Relaxed surfaces of NiTiO3 (R3c)

Miller indices refer to the conventional cell with roughly a = 5.0 Å, c = 13.6 Å. A slab's termination, or an adsorbate's site, needn't be the most stable one. Unless it was free, the lattice is the bulk crystal's, which may come from another functional.

A (01-15) slab (30 Ni, 90 O and 30 Ti atoms), relaxed in r2SCAN+U with the first 57 atoms held:
150
Lattice="8.9639 0 0 -4.2416 14.4962 0 0 0 26.3695" pbc="T T F"
Ni 3.737 3.716 11.308
Ni 2.324 8.549 11.308
Ni 0.91 13.381 11.308
O 2.283 2.284 11.383
Ti 0.488 2.766 11.397
O 0.87 7.116 11.383
Ti -0.925 7.598 11.397
O -0.544 11.948 11.383
Ti -2.339 12.43 11.397
O 6.812 0.083 11.747
O 5.398 4.915 11.747
O 3.984 9.747 11.747
O 0.588 4.515 12.018
O -0.826 9.347 12.018
O -2.24 14.179 12.018
Ni 6.806 1.991 12.475
Ni 5.392 6.823 12.475
Ni 3.978 11.655 12.475
Ti 3.557 1.041 12.564
O 4.809 2.414 12.55
Ti 2.143 5.873 12.564
O 3.395 7.246 12.55
Ti 0.729 10.705 12.564
O 1.981 12.078 12.55
O -0.113 1.877 12.914
O -1.527 6.709 12.914
O -2.941 11.541 12.914
O 3.169 4.453 13.185
O 1.755 9.285 13.185
O 0.341 14.117 13.185
Ni 0.91 0.266 13.642
Ni -0.504 5.098 13.642
Ni -1.918 9.93 13.642
O 7.006 3.666 13.717
Ti 5.211 4.148 13.731
O 5.592 8.498 13.717
Ti 3.797 8.98 13.731
O 4.178 13.33 13.717
Ti 2.383 13.812 13.731
O 2.57 1.465 14.081
O 1.156 6.297 14.081
O -0.257 11.129 14.081
O 6.724 1.064 14.352
O 5.31 5.896 14.352
O 3.896 10.728 14.352
Ni 2.564 3.373 14.809
Ni 1.15 8.205 14.809
Ni -0.264 13.037 14.809
Ti -0.685 2.422 14.898
O 0.567 3.796 14.884
Ti -2.099 7.254 14.898
O -0.847 8.628 14.884
Ti -3.513 12.087 14.898
O -2.261 13.46 14.884
O 4.609 3.259 15.248
O 3.195 8.091 15.248
O 1.781 12.923 15.248
O 0.304 2.503 7.132
O -2.444 12.266 7.124
O 2.978 4.516 7.688
O 1.669 9.426 7.684
O 0.213 14.266 7.719
Ni 3.587 9.064 7.923
Ni 2.117 13.928 7.946
Ti 1.655 3.069 8.003
Ni 4.918 4.202 7.971
Ti -1.096 12.84 8.01
O 6.769 4.023 8.357
O 1.185 6.435 8.39
O 5.354 8.739 8.447
O 3.95 13.669 8.361
O 2.739 1.659 8.507
O -0.02 11.373 8.483
Ni 5.215 12.211 8.74
Ni 7.985 2.471 8.769
Ti 1.029 8.17 8.828
O 6.448 1.128 8.875
O 4.932 5.963 8.864
O 3.675 10.744 8.9
Ti 3.085 5.965 8.956
Ti 1.801 11.11 9.047
Ti 4.577 1.299 9.059
Ni 6.447 7.24 9.083
O -0.73 8.387 9.4
O 0.658 3.597 9.489
O 2.922 7.908 9.475
O -2.117 13.281 9.5
O 4.736 3.151 9.647
O 1.927 12.829 9.664
Ni -0.753 10.312 10.113
O -2.671 10.793 10.125
Ni 2.07 0.647 10.166
O 0.11 1.11 10.169
Ti 6.447 4.397 10.183
Ni 0.579 5.432 10.164
O -1.375 5.94 10.193
Ti 5.083 9.458 10.181
Ti 3.67 14.159 10.176
O 1.283 9.99 10.413
O 4.134 0.463 10.59
O 2.663 5.272 10.553
O 7.432 3.062 10.881
O 6 7.979 10.902
O 4.62 12.735 10.861
O -1.097 5.854 15.545
O -2.504 10.666 15.515
O 0.312 1.057 15.593
Ni 5.535 1.62 15.838
Ni 4.113 6.481 15.868
Ni 2.78 11.305 16.002
O 4.179 0.218 16.076
Ti 2.374 0.643 16.104
O 2.78 5.042 16.102
Ti 0.978 5.512 16.115
O 1.345 9.853 16.083
Ti -0.461 10.302 16.127
O 7.229 2.936 16.422
O 5.826 7.754 16.398
O 4.474 12.617 16.398
O 2.473 2.454 16.738
O 1.046 7.262 16.705
O -0.426 12.094 16.682
O 6.661 0.356 17.24
Ni 7.35 4.9 17.22
O 5.309 5.174 17.243
Ni 5.862 9.801 17.231
Ni 8.8 0.055 17.387
Ti 3.859 3.713 17.438
Ti 2.525 8.682 17.429
O 3.862 10.024 17.356
Ti 1.031 13.32 17.396
O 0.297 4.641 17.543
O -1.136 9.414 17.528
O -2.438 14.297 17.546
O 2.248 12.026 17.823
Ti 6.947 1.94 18.023
Ti 5.551 6.803 17.991
O 3.813 7.355 18.052
O 5.246 2.642 18.163
Ni -0.145 7.878 18.246
Ti 4.188 12.007 18.234
Ni 1.236 3.08 18.265
Ni -1.603 12.666 18.279
O -3.025 11.357 18.42
O -0.292 1.936 18.53
O -1.667 6.64 18.5
O 2.869 4.018 18.787
O 1.463 8.828 18.767
O 0.059 13.561 18.785
O 4.235 13.509 19.042
